Relaxed surfaces of YPbO (P4/nmm)

Miller indices refer to the conventional cell with roughly a = 4.0 Å, c = 7.8 Å. A slab's termination, or an adsorbate's site, needn't be the most stable one. Unless it was free, the lattice is the bulk crystal's, which may come from another functional.

A (001) slab (2 O, 2 Pb and 2 Y atoms), relaxed in RPBE with the first 4 atoms held:
6
Lattice="4.0758 0 0 0 4.0758 0 0 0 21.0507" pbc="T T F"
Pb 3.057 3.057 9.088
Y 1.019 1.019 11.339
O 3.057 1.019 12.37
O 1.019 3.057 12.37
Pb 1.019 1.019 7.391
Y 3.057 3.057 13.251

A (001) slab (2 O, 2 Pb and 2 Y atoms), relaxed in RPBE with the first 2 atoms held:
6
Lattice="4.0758 0 0 0 4.0758 0 0 0 21.0507" pbc="T T F"
Pb 1.019 1.019 6.141
Pb 3.057 3.057 7.838
Y 1.019 1.019 9.986
O 3.057 1.019 11.161
O 1.019 3.057 11.161
Y 3.057 3.057 11.994

A (001) slab with H added as an adsorbate (1 H, 4 O, 4 Pb and 4 Y atoms), relaxed in RPBE with the first 4 atoms held:
13
Lattice="4.0758 4.0758 0 -4.0758 4.0758 0 0 0 21.0507" pbc="T T F"
Pb 1.019 1.019 6.141
Pb 1.019 5.095 6.141
Pb -1.019 3.057 7.838
Pb 3.057 3.057 7.838
Y 1.021 1.143 9.956
Y 1.022 4.972 9.956
O -3.054 3.057 10.811
O -1.015 1.019 11.195
O -1.016 5.096 11.193
O 1.022 3.058 11.324
Y -1.184 3.057 11.947
Y -0.848 7.133 11.947
H -3.047 3.054 13.436

A (001) slab (4 O, 4 Pb and 4 Y atoms), relaxed in RPBE with the first 4 atoms held:
12
Lattice="4.0758 4.0758 0 -4.0758 4.0758 0 0 0 21.0507" pbc="T T F"
Pb 1.019 1.019 6.141
Pb 1.019 5.095 6.141
Pb -1.019 3.057 7.838
Pb 3.057 3.057 7.838
Y -3.055 5.095 9.994
Y 1.021 5.095 9.993
O -1.016 1.02 11.166
O -3.055 3.057 11.163
O 1.022 3.058 11.166
O -1.018 5.095 11.164
Y -1.017 3.057 12
Y -1.016 7.133 12
